Relaxed structures from a DFT study of interstitial H in amorphous In-Ga-Zn oxide (In:Ga:Zn = 5:1:3)

They can include metastable forms and reference structures, such as a clean host or a free molecule. Learned potentials proposed many of the starting structures, and made any amorphous part.

A periodic cell (Ga8HIn40O96Zn24, charge +1), relaxed in r2SCAN:
169
Lattice="12.8931 0 0 0 12.8931 0 0 0 12.8931" pbc="T T T"
O 4.164 10.074 0.148
O 7.625 3.103 0.158
O 7.274 10.761 0.215
O 5.82 7.918 0.346
Zn 9.23 1.948 0.381
O 12.027 8.359 0.51
In 1.496 4.739 0.73
O 4.271 2.617 0.946
O 9.013 8.479 0.93
In 6.229 1.638 0.973
O 12.443 2.911 1.05
O 3.344 5.819 0.998
In 3.82 7.871 1.187
O 8.246 0.65 1.444
O 9.626 5.619 1.545
Zn 0.566 7.662 1.471
Zn 7.138 8.872 1.644
Zn 1.012 11.759 1.585
O 6.193 5.457 1.668
O 12.717 5.762 1.676
In 10.854 9.768 1.728
Zn 4.511 11.209 1.696
In 7.965 4.28 1.912
O 5.483 12.839 1.914
Zn 2.866 1.843 2.058
O 9.661 2.901 2.086
In 7.524 11.682 2.145
O 1.295 0.719 2.222
In 4.445 4.357 2.231
In 11.204 4.336 2.326
Ga 9.396 7.241 2.287
Ga 12.594 1.655 2.425
O 2.328 3.711 2.4
O 2.042 8.053 2.535
O 6.011 10.195 2.574
O 12.607 10.696 2.581
O 2.712 11.151 2.552
O 11.274 0.449 2.776
O 6.369 2.902 2.84
O 9.316 10.678 2.858
O 4.676 7.864 3.123
O 7.881 7.802 3.216
O 10.751 8.056 3.242
In 9.27 1.157 3.358
In 6.245 6.546 3.598
O 12.45 3.001 3.726
In 1.477 9.783 3.717
O 3.745 1.425 3.787
Zn 5.565 0.512 3.95
Zn 1.239 4.069 3.894
O 7.765 5.087 3.93
O 7.42 12.882 3.986
O 4.501 5.321 4.192
O 10.764 5.308 4.225
In 2.751 12.503 4.185
In 2.94 7.013 4.253
In 11.649 11.886 4.321
Zn 9.357 9.284 4.36
In 5.204 9.609 4.423
In 12.195 6.803 4.493
O 1.19 5.82 4.62
In 7.032 3.249 4.849
O 0.34 8.54 4.827
O 9.029 2.567 4.944
O 0.996 11.546 4.918
O 4.634 11.658 4.88
O 3.168 9.135 4.965
Zn 8.934 6.043 5.088
O 9.817 12.852 5.075
O 7.313 9.961 5.19
O 10.786 10.261 5.343
Zn 10.344 3.882 5.51
Zn 12.884 2.364 5.644
O 1.698 3.217 5.635
O 5.965 7.626 5.646
In 3.621 2.322 5.739
In 8.081 11.821 5.686
O 5.725 1.808 5.794
O 12.234 0.571 5.893
O 8.946 7.796 5.956
O 2.849 0.39 6.22
O 6.678 4.569 6.425
O 3.121 6.686 6.396
Ga 7.338 8.611 6.448
In 5.04 5.851 6.466
In 12.182 9.232 6.476
Zn 2.006 5.006 6.598
O 11.821 7.044 6.602
In 10.26 1.106 6.772
O 9.46 5.101 6.782
Zn 2.908 8.614 6.839
O 11.463 2.986 6.856
In 0.937 12.531 6.878
O 3.855 3.985 6.983
In 4.38 11.879 7.007
O 6.511 12.135 7.151
O 4.311 9.8 7.628
O 9.146 11.858 7.571
O 8.558 2.028 7.716
In 9.945 7.032 7.718
O 1.154 8.638 7.705
O 12.56 11.027 7.669
In 6.488 1.325 7.782
In 7.966 4.312 8.042
Zn 11.892 4.218 8.232
O 0.87 5.092 8.223
O 7.406 9.234 8.169
O 2.321 11.495 8.258
O 1.154 1.106 8.447
O 10.949 8.837 8.375
O 4.561 0.587 8.515
In 0.017 7.016 8.482
O 5.226 5.785 8.6
In 10.657 10.91 8.617
Ga 4.658 4.037 8.653
O 10.963 0.729 8.916
In 7.501 11.274 8.924
O 6.246 3.165 8.979
O 8.354 6.34 8.999
H 2.571 12.087 8.98
Zn 2.933 1.452 9.099
O 11.193 5.805 9.076
In 0.948 10.08 9.215
Ga 12.59 1.42 9.425
Ga 4.425 9.726 9.438
Zn 7.224 7.843 9.557
O 7.259 0.401 9.656
O 3.285 3.325 9.674
In 9.077 1.426 9.762
O 12.553 3.208 9.925
O 8.735 3.562 10.011
In 1.504 4.47 10.21
O 2.623 6.316 10.23
O 5.608 11.032 10.189
Zn 4.535 6.409 10.285
O 0.32 8.204 10.31
O 5.248 8.253 10.255
O 9.382 11.491 10.306
Zn 5.332 0.243 10.448
O 2.774 9.921 10.361
O 12.138 10.763 10.353
In 9.682 5.427 10.605
O 3.252 0.786 10.993
In 6.904 3.664 11.145
O 7.85 8.948 11.075
O 12.767 0.779 11.25
Ga 1.551 7.259 11.34
In 11.55 9.002 11.448
In 11.104 12.306 11.448
O 5.11 4.776 11.463
O 10.424 7.26 11.484
O 5.751 1.793 11.647
Zn 1.665 0.16 11.679
O 10.169 1.358 11.692
O 7.787 5.782 11.74
In 3.861 2.814 11.763
In 11.931 2.801 11.948
O 0.561 5.806 11.914
In 5.966 9.607 11.907
Zn 8.764 10.502 11.949
O 1.822 3.374 12.035
O 10.808 4.494 12.117
Zn 8.59 7.513 12.216
Ga 2.552 10.082 12.186
O 1.383 11.418 12.607
Zn 6.069 6.044 12.711
O 2.109 8.331 12.708
O 10.62 10.673 12.663
Zn 11.606 6.19 12.771

A periodic cell (Ga8HIn40O96Zn24, charge +1), relaxed in HSE06:
169
Lattice="12.8931 0 0 0 12.8931 0 0 0 12.8931" pbc="T T T"
O 4.176 10.086 0.141
O 7.612 3.104 0.172
O 7.273 10.734 0.24
Zn 9.208 1.935 0.394
O 5.808 7.917 0.351
O 12.059 8.425 0.534
In 1.512 4.744 0.716
O 9.033 8.477 0.929
In 6.223 1.649 0.992
O 4.28 2.627 0.955
O 12.375 2.907 1.012
O 3.334 5.833 1.01
In 3.818 7.872 1.189
O 8.235 0.648 1.467
Zn 0.56 7.632 1.479
O 9.612 5.605 1.569
O 12.707 5.741 1.626
Zn 7.147 8.886 1.642
Zn 1.021 11.761 1.597
O 6.19 5.437 1.669
In 10.866 9.788 1.738
Zn 4.516 11.21 1.701
In 7.959 4.267 1.936
O 5.488 12.847 1.922
O 1.261 0.751 2.095
Zn 2.861 1.842 2.073
O 9.652 2.899 2.095
In 4.43 4.374 2.216
In 7.521 11.685 2.157
In 11.192 4.334 2.329
Ga 9.401 7.243 2.278
Ga 12.574 1.658 2.381
O 2.328 3.718 2.384
O 2.038 8.069 2.532
O 6.011 10.205 2.593
O 12.604 10.719 2.606
O 2.715 11.162 2.58
O 11.264 0.465 2.813
O 9.309 10.667 2.842
O 6.371 2.89 2.858
O 4.673 7.871 3.118
O 7.873 7.784 3.194
O 10.749 8.049 3.243
In 9.261 1.161 3.375
In 6.234 6.549 3.576
O 12.464 3.001 3.689
In 1.464 9.784 3.721
O 3.712 1.388 3.806
Zn 1.245 4.075 3.887
O 7.737 5.093 3.936
Zn 5.579 0.524 3.954
O 7.432 12.869 3.997
O 4.494 5.34 4.167
O 10.774 5.304 4.227
In 2.937 7.022 4.241
In 2.796 12.451 4.241
In 11.657 11.91 4.341
Zn 9.377 9.295 4.355
In 5.21 9.6 4.427
In 12.191 6.802 4.508
O 1.186 5.839 4.577
O 0.325 8.545 4.824
O 8.997 2.582 4.922
In 7.015 3.257 4.855
O 1.015 11.549 4.932
O 4.656 11.636 4.922
O 3.167 9.132 4.957
Zn 8.927 6.052 5.068
O 9.817 12.875 5.108
O 7.326 9.973 5.198
O 10.808 10.276 5.333
Zn 10.312 3.88 5.516
Zn 12.867 2.369 5.609
O 1.695 3.216 5.626
O 5.967 7.635 5.644
In 3.604 2.3 5.744
In 8.089 11.827 5.7
O 5.713 1.812 5.797
O 12.25 0.567 5.91
O 8.944 7.798 5.954
O 2.864 0.373 6.253
O 6.653 4.564 6.427
O 3.124 6.68 6.374
Ga 7.344 8.619 6.443
In 5.036 5.857 6.45
In 12.18 9.232 6.47
Zn 2.018 4.996 6.608
O 11.825 7.039 6.597
In 10.28 1.103 6.797
O 11.459 2.992 6.842
O 9.423 5.104 6.771
Zn 2.901 8.613 6.832
In 0.938 12.519 6.892
O 3.852 3.97 6.966
In 4.402 11.878 7.036
O 6.527 12.151 7.161
O 4.293 9.818 7.648
O 9.156 11.826 7.578
O 8.561 2.025 7.707
In 9.945 7.015 7.691
O 1.143 8.628 7.71
O 12.548 11.015 7.676
In 6.493 1.33 7.781
In 7.941 4.328 8.037
Zn 11.92 4.206 8.239
O 0.875 5.108 8.239
O 7.402 9.251 8.16
O 10.947 8.814 8.337
O 2.294 11.483 8.272
O 4.575 0.577 8.533
O 1.157 1.078 8.467
In 12.889 7.019 8.483
Ga 4.659 4.025 8.63
O 5.214 5.772 8.574
In 10.647 10.859 8.617
O 10.952 0.77 8.924
In 7.513 11.285 8.923
O 6.246 3.161 8.963
O 8.358 6.352 8.985
H 2.532 12.077 8.987
Zn 2.938 1.441 9.129
O 11.181 5.799 9.053
In 0.94 10.065 9.213
Ga 12.598 1.412 9.436
Ga 4.429 9.732 9.452
Zn 7.239 7.87 9.552
O 7.282 0.406 9.652
In 9.069 1.461 9.749
O 3.296 3.325 9.669
O 12.58 3.198 9.937
O 8.707 3.579 9.999
In 1.528 4.473 10.215
O 2.635 6.31 10.233
O 5.626 11.026 10.198
Zn 4.544 6.406 10.262
O 0.321 8.198 10.309
O 5.252 8.257 10.257
O 9.385 11.448 10.298
O 2.771 9.918 10.359
O 12.129 10.739 10.351
Zn 5.352 0.25 10.453
In 9.668 5.45 10.578
O 3.236 0.804 11.022
O 7.849 8.938 11.093
In 6.908 3.667 11.16
O 12.738 0.766 11.252
Ga 1.568 7.264 11.327
In 11.079 12.296 11.417
O 5.133 4.779 11.46
O 10.462 7.265 11.487
In 11.581 9.009 11.488
Zn 1.647 0.173 11.718
O 10.139 1.348 11.682
O 5.757 1.8 11.655
O 7.803 5.792 11.73
In 3.878 2.814 11.768
In 11.872 2.788 11.925
O 0.585 5.811 11.901
In 5.971 9.596 11.914
O 1.869 3.406 12.035
Zn 8.768 10.484 11.97
O 10.788 4.493 12.054
Zn 8.624 7.512 12.216
Ga 2.566 10.082 12.183
O 1.406 11.411 12.617
Zn 6.096 6.046 12.718
Zn 11.63 6.145 12.724
O 2.139 8.328 12.693
O 10.625 10.692 12.666

A periodic cell (Ga8In40O96Zn24), relaxed in r2SCAN:
168
Lattice="12.8931 0 0 0 12.8931 0 0 0 12.8931" pbc="T T T"
O 7.618 3.102 0.152
O 4.154 10.069 0.153
O 7.27 10.757 0.22
Zn 9.224 1.947 0.382
O 5.819 7.922 0.353
O 12.025 8.366 0.496
In 1.498 4.758 0.711
O 4.253 2.623 0.931
O 9.006 8.483 0.929
In 6.212 1.644 0.976
O 3.343 5.829 0.999
O 12.414 2.903 1.052
In 3.818 7.88 1.192
O 8.236 0.656 1.451
O 9.609 5.623 1.544
Zn 0.57 7.672 1.453
Zn 7.13 8.884 1.65
Zn 1.005 11.764 1.583
O 6.183 5.468 1.668
O 12.711 5.767 1.662
In 10.847 9.772 1.716
Zn 4.497 11.215 1.697
In 7.952 4.285 1.904
O 5.478 12.839 1.918
Zn 2.846 1.853 2.047
O 9.648 2.904 2.087
In 7.505 11.69 2.147
O 1.275 0.727 2.21
In 4.435 4.36 2.224
In 11.193 4.342 2.314
Ga 9.382 7.244 2.285
Ga 12.574 1.657 2.434
O 2.309 3.722 2.386
O 2.035 8.07 2.531
O 5.993 10.204 2.586
O 12.594 10.7 2.569
O 2.705 11.169 2.554
O 11.257 0.448 2.79
O 6.359 2.92 2.826
O 9.295 10.676 2.839
O 4.667 7.877 3.131
O 7.869 7.809 3.214
O 10.739 8.06 3.232
In 9.258 1.155 3.365
In 6.23 6.553 3.606
O 12.431 3.004 3.731
In 1.464 9.797 3.717
O 3.744 1.44 3.764
Zn 1.21 4.087 3.876
O 7.755 5.095 3.922
Zn 5.541 0.492 3.989
O 7.401 12.879 3.994
O 4.486 5.322 4.184
O 10.753 5.313 4.217
In 2.739 12.523 4.195
In 2.929 7.023 4.253
Zn 9.332 9.295 4.348
In 11.646 11.892 4.34
In 5.179 9.636 4.446
In 12.176 6.819 4.487
O 1.171 5.843 4.593
In 7.023 3.258 4.84
O 0.32 8.555 4.819
O 9.02 2.576 4.935
O 0.975 11.562 4.894
O 4.595 11.665 4.934
O 3.148 9.137 4.967
Zn 8.922 6.033 5.091
O 9.794 12.849 5.089
O 7.302 9.958 5.189
O 10.767 10.252 5.327
Zn 10.349 3.88 5.499
O 1.686 3.259 5.615
Zn 0.014 2.354 5.672
In 3.612 2.352 5.717
O 5.949 7.619 5.65
In 8.042 11.828 5.707
O 5.723 1.823 5.775
O 12.232 0.571 5.896
O 8.927 7.787 5.952
O 2.825 0.463 6.185
O 6.675 4.588 6.411
O 3.104 6.692 6.394
Ga 7.322 8.605 6.448
In 5.021 5.851 6.487
In 12.168 9.239 6.476
Zn 1.986 5.023 6.598
O 11.803 7.05 6.596
In 10.262 1.108 6.774
O 9.451 5.089 6.782
Zn 2.881 8.628 6.848
O 11.461 2.994 6.852
In 0.952 12.521 6.899
O 3.845 3.995 6.975
In 4.235 11.866 7.108
O 6.451 12.112 7.157
O 4.326 9.739 7.64
O 12.492 11.038 7.639
O 9.116 11.835 7.578
O 8.542 2.02 7.707
In 9.925 7.026 7.713
O 1.125 8.66 7.698
In 6.471 1.306 7.766
In 7.945 4.304 8.038
Zn 11.884 4.239 8.221
O 0.851 5.123 8.221
O 7.409 9.219 8.169
O 2.321 11.581 8.19
O 1.089 1.235 8.358
O 10.925 8.815 8.391
O 4.581 0.615 8.533
In 12.882 7.057 8.498
O 5.203 5.738 8.61
In 10.636 10.888 8.624
Ga 4.619 3.985 8.66
O 10.935 0.748 8.913
In 7.47 11.266 8.914
O 6.239 3.155 8.969
O 8.335 6.33 8.997
Zn 2.849 1.207 9.105
O 11.174 5.813 9.074
In 1.039 10.209 9.141
Ga 12.565 1.451 9.402
Ga 4.419 9.707 9.444
Zn 7.218 7.837 9.565
O 7.253 0.392 9.657
O 3.254 3.249 9.665
In 9.059 1.424 9.762
O 12.523 3.234 9.927
O 8.722 3.56 10.012
In 1.512 4.448 10.181
O 2.632 6.292 10.231
O 5.605 11.016 10.194
Zn 4.541 6.391 10.29
O 0.342 8.23 10.298
O 5.26 8.232 10.265
O 12.164 10.781 10.329
O 9.381 11.493 10.309
Zn 5.321 0.241 10.441
O 2.784 9.863 10.368
In 9.672 5.429 10.606
O 3.253 0.758 11.036
In 6.886 3.652 11.138
O 7.85 8.955 11.074
O 12.769 0.786 11.218
Ga 1.556 7.263 11.312
In 11.582 9.016 11.42
In 11.11 12.308 11.422
O 5.106 4.768 11.472
O 10.429 7.276 11.467
Zn 1.646 0.111 11.645
O 10.169 1.36 11.694
O 5.746 1.786 11.651
In 3.832 2.779 11.74
O 7.787 5.794 11.743
In 11.933 2.811 11.946
O 0.56 5.818 11.901
In 5.963 9.604 11.908
O 1.796 3.375 12.031
Zn 8.765 10.505 11.95
O 10.801 4.505 12.122
Zn 8.602 7.523 12.21
Ga 2.544 10.063 12.18
O 10.627 10.678 12.648
O 1.365 11.39 12.606
Zn 6.068 6.047 12.709
Zn 11.615 6.207 12.749
O 2.106 8.313 12.709

A periodic cell (Ga8HIn40O96Zn24, net moment 1 μB), relaxed in r2SCAN:
169
Lattice="12.8931 0 0 0 12.8931 0 0 0 12.8931" pbc="T T T"
O 7.62 3.094 0.137
O 4.147 10.03 0.158
O 7.28 10.74 0.237
Zn 9.23 1.927 0.365
O 5.83 7.908 0.392
O 12.025 8.407 0.506
In 1.489 4.744 0.671
In 6.212 1.616 0.823
O 4.264 2.588 0.876
O 12.356 2.966 0.979
O 3.321 5.821 1.012
O 9.024 8.465 0.992
In 3.798 7.88 1.17
O 8.226 0.647 1.423
Zn 0.585 7.678 1.416
O 1.226 0.76 1.474
O 6.172 5.36 1.635
O 9.608 5.627 1.558
O 12.73 5.786 1.592
Zn 0.992 11.672 1.582
Zn 7.142 8.891 1.672
In 10.825 9.757 1.73
Zn 4.502 11.201 1.681
O 5.473 12.851 1.838
In 7.986 4.266 1.874
Zn 2.839 1.768 1.982
O 9.652 2.89 2.065
Ga 12.601 1.613 2.229
In 4.392 4.308 2.188
In 7.501 11.694 2.165
O 2.305 3.646 2.33
In 11.226 4.333 2.262
Ga 9.361 7.213 2.375
O 2.03 8.097 2.511
O 5.987 10.21 2.606
O 12.586 10.685 2.616
O 2.717 11.211 2.567
O 11.3 0.426 2.722
O 6.28 2.772 2.891
O 9.296 10.697 2.85
O 4.65 7.849 3.107
O 7.802 7.773 3.217
In 9.278 1.163 3.337
O 10.701 8.067 3.3
In 6.188 6.497 3.511
O 12.567 2.848 3.624
Zn 5.643 0.902 3.687
O 3.678 1.373 3.74
In 1.457 9.793 3.73
Zn 1.233 4.044 3.842
O 7.749 5.053 3.872
O 7.361 0.051 3.97
O 10.936 5.195 4.147
O 4.488 5.295 4.153
In 2.903 7.007 4.218
In 11.654 11.909 4.334
In 2.968 12.362 4.325
Zn 9.346 9.339 4.393
In 12.168 6.796 4.5
In 5.209 9.542 4.459
O 1.184 5.801 4.551
O 0.332 8.523 4.823
O 9.019 2.588 4.924
In 7.032 3.266 4.866
O 3.129 9.094 4.942
O 1.06 11.585 4.901
O 9.785 12.866 5.043
O 4.674 11.473 5.105
O 7.425 9.971 5.19
O 10.809 10.272 5.344
Zn 8.428 5.945 5.42
Zn 10.333 3.939 5.45
Zn 12.874 2.323 5.571
O 1.689 3.215 5.603
In 3.596 2.321 5.739
O 5.934 7.693 5.652
In 7.998 11.899 5.687
O 5.722 1.906 5.836
O 12.228 0.532 5.89
O 8.86 7.727 6.02
O 2.935 0.407 6.26
O 6.824 4.815 6.336
O 3.086 6.678 6.365
In 5.012 5.894 6.477
Ga 7.323 8.659 6.485
In 12.198 9.237 6.482
Zn 1.986 4.994 6.553
O 11.831 7.044 6.606
In 10.259 1.114 6.758
O 11.458 2.986 6.781
O 9.497 5.058 6.83
Zn 2.871 8.605 6.821
O 3.89 4.016 6.923
In 0.986 12.535 6.89
In 4.32 11.81 7.203
O 6.493 12.136 7.197
O 9.153 11.893 7.546
O 12.562 11.043 7.64
O 8.533 2.032 7.704
In 9.968 7.038 7.718
O 1.145 8.677 7.71
O 4.291 9.693 7.671
In 6.446 1.306 7.836
In 7.963 4.291 8.064
Zn 11.883 4.232 8.16
O 0.856 5.106 8.17
O 7.395 9.246 8.209
O 10.922 8.858 8.345
O 2.353 11.67 8.337
O 1.115 1.204 8.369
In 0.041 7.041 8.49
Ga 4.592 4 8.641
O 5.213 5.749 8.582
In 10.675 10.934 8.588
O 4.623 0.516 8.706
O 10.953 0.742 8.916
O 6.244 3.198 8.911
In 7.538 11.28 8.932
O 8.36 6.338 8.999
O 11.21 5.817 9.065
In 1.051 10.215 9.178
Zn 2.749 0.642 9.263
Ga 12.598 1.429 9.413
Ga 4.439 9.625 9.465
Zn 7.251 7.837 9.592
O 7.294 0.393 9.691
O 3.268 3.321 9.68
In 9.082 1.446 9.75
O 12.511 3.234 9.868
O 8.727 3.576 10.018
In 1.511 4.44 10.137
O 2.611 6.322 10.156
O 5.652 10.931 10.172
Zn 4.524 6.363 10.274
O 0.33 8.25 10.286
O 5.291 8.179 10.296
O 12.152 10.798 10.316
O 9.386 11.453 10.291
O 2.803 9.792 10.371
Zn 5.396 0.154 10.551
In 9.689 5.464 10.583
In 6.897 3.728 11.129
O 7.871 8.919 11.124
O 3.134 0.729 11.189
O 12.744 0.83 11.258
Ga 1.56 7.272 11.276
In 11.589 9.047 11.431
In 11.119 12.319 11.421
O 5.115 4.814 11.47
O 10.447 7.299 11.469
O 5.75 1.871 11.558
O 10.145 1.363 11.673
In 3.787 2.749 11.676
O 0.566 5.814 11.841
O 7.804 5.795 11.757
In 11.901 2.845 11.874
In 5.975 9.573 11.925
Zn 8.773 10.497 11.949
O 1.754 3.359 12.004
O 10.779 4.533 12.101
Zn 1.559 0.349 12.159
Ga 2.536 10.07 12.169
H 5.645 12.415 12.153
Zn 8.641 7.506 12.272
O 1.325 11.338 12.596
Zn 6.068 6.062 12.707
Zn 11.641 6.216 12.715
O 2.096 8.299 12.694
O 10.62 10.7 12.66

A periodic cell (Ga8HIn40O96Zn24, net moment 1 μB), relaxed in HSE06:
169
Lattice="12.8931 0 0 0 12.8931 0 0 0 12.8931" pbc="T T T"
O 4.171 10.077 0.131
O 7.61 3.091 0.158
Zn 9.209 1.904 0.38
O 5.786 7.898 0.379
O 12.028 8.446 0.536
In 1.447 4.724 0.64
In 6.207 1.661 0.909
O 4.27 2.618 0.906
O 12.319 2.966 0.945
O 3.266 5.845 0.963
O 8.889 8.49 1.02
In 3.762 7.875 1.177
O 8.246 0.604 1.449
Zn 0.565 7.647 1.435
O 1.214 0.781 1.499
O 9.567 5.629 1.569
O 12.701 5.774 1.556
Zn 0.994 11.698 1.583
O 6.148 5.341 1.658
Zn 4.488 11.221 1.686
Zn 7.025 8.711 1.782
In 10.837 9.778 1.75
O 5.526 12.827 1.829
In 7.97 4.245 1.912
Zn 2.821 1.796 1.999
O 9.646 2.89 2.073
In 4.307 4.38 2.13
Ga 12.584 1.635 2.219
O 2.267 3.672 2.305
In 11.204 4.34 2.255
In 7.522 11.692 2.26
Ga 9.339 7.22 2.378
O 2.026 8.097 2.516
O 6.034 10.204 2.536
O 12.586 10.71 2.624
O 2.716 11.206 2.571
O 11.3 0.446 2.751
O 9.281 10.673 2.845
O 6.394 2.716 2.909
O 4.689 7.871 3.086
O 7.782 7.682 3.279
O 10.678 8.085 3.279
In 9.294 1.17 3.354
O 12.555 2.885 3.599
In 6.144 6.434 3.558
Zn 5.657 0.894 3.722
O 3.685 1.37 3.736
In 1.449 9.797 3.731
Zn 1.223 4.078 3.836
O 7.721 5.023 3.902
O 7.381 0.037 4.013
O 10.931 5.232 4.122
O 4.405 5.311 4.097
In 2.896 7.016 4.229
In 2.945 12.377 4.31
Zn 9.368 9.336 4.414
In 5.207 9.544 4.438
In 11.672 11.935 4.353
O 1.171 5.835 4.54
In 12.163 6.808 4.514
O 0.3 8.546 4.81
O 9.063 2.59 4.941
In 7.073 3.24 4.895
O 3.129 9.078 4.929
O 1.063 11.583 4.901
O 4.649 11.464 5.06
O 9.794 12.876 5.072
O 7.392 9.976 5.185
O 10.824 10.29 5.335
Zn 8.374 5.974 5.437
Zn 12.881 2.354 5.548
Zn 10.34 3.997 5.451
O 1.705 3.239 5.583
In 3.593 2.325 5.73
O 5.92 7.681 5.668
In 8.024 11.884 5.715
O 5.717 1.913 5.814
O 12.246 0.562 5.874
O 8.842 7.753 6.039
O 2.918 0.415 6.231
O 6.79 4.806 6.346
O 3.093 6.678 6.37
In 5.003 5.907 6.532
Ga 7.299 8.674 6.492
In 12.194 9.247 6.483
Zn 1.993 4.991 6.574
O 11.827 7.049 6.603
In 10.269 1.199 6.719
O 11.476 3.038 6.762
O 9.452 5.077 6.827
Zn 2.866 8.615 6.822
O 3.895 4.01 6.928
In 0.972 12.542 6.884
In 4.303 11.824 7.157
O 6.475 12.141 7.178
O 12.546 11.051 7.639
O 9.115 11.811 7.556
O 8.515 2.036 7.682
In 9.965 7.036 7.706
O 1.131 8.684 7.711
O 4.277 9.731 7.672
In 6.448 1.305 7.797
In 7.936 4.304 8.074
Zn 11.909 4.239 8.187
O 0.866 5.132 8.2
O 7.344 9.256 8.219
O 10.921 8.852 8.319
O 2.334 11.678 8.312
O 1.087 1.208 8.353
In 0.021 7.054 8.493
O 4.593 0.552 8.606
Ga 4.594 3.968 8.644
O 5.223 5.716 8.606
In 10.665 10.913 8.58
O 10.924 0.795 8.86
O 6.239 3.166 8.916
In 7.508 11.292 8.913
O 8.357 6.356 8.996
O 11.19 5.831 9.059
Zn 2.733 0.662 9.225
In 1.042 10.229 9.163
Ga 12.574 1.434 9.398
Ga 4.428 9.679 9.463
Zn 7.237 7.844 9.591
O 7.285 0.392 9.674
In 9.07 1.452 9.72
O 3.278 3.305 9.694
O 12.523 3.232 9.884
O 8.697 3.578 10.008
In 1.531 4.43 10.149
O 2.633 6.298 10.194
O 5.623 10.98 10.228
Zn 4.536 6.346 10.286
O 0.342 8.233 10.289
O 5.266 8.2 10.274
O 12.15 10.775 10.324
O 9.398 11.45 10.267
Zn 5.338 0.218 10.444
O 2.791 9.823 10.359
In 9.661 5.478 10.566
In 6.888 3.656 11.141
O 3.157 0.714 11.154
O 12.717 0.819 11.232
O 7.817 8.902 11.19
Ga 1.577 7.268 11.281
In 11.107 12.302 11.418
O 5.136 4.767 11.481
O 10.442 7.316 11.49
In 11.639 9.034 11.459
O 5.751 1.767 11.629
O 10.115 1.346 11.661
In 3.809 2.725 11.688
O 7.797 5.796 11.746
O 0.57 5.815 11.831
In 11.824 2.82 11.853
In 5.925 9.526 11.9
Zn 8.851 10.392 11.85
O 1.802 3.361 12.003
Zn 1.552 0.344 12.101
O 10.751 4.533 12.056
Ga 2.545 10.089 12.157
Zn 8.645 7.465 12.315
H 7.03 11.936 12.546
O 1.348 11.357 12.602
Zn 6.089 6.021 12.719
Zn 11.642 6.181 12.674
O 2.116 8.321 12.68
O 10.604 10.686 12.667
O 7.256 11.066 12.888
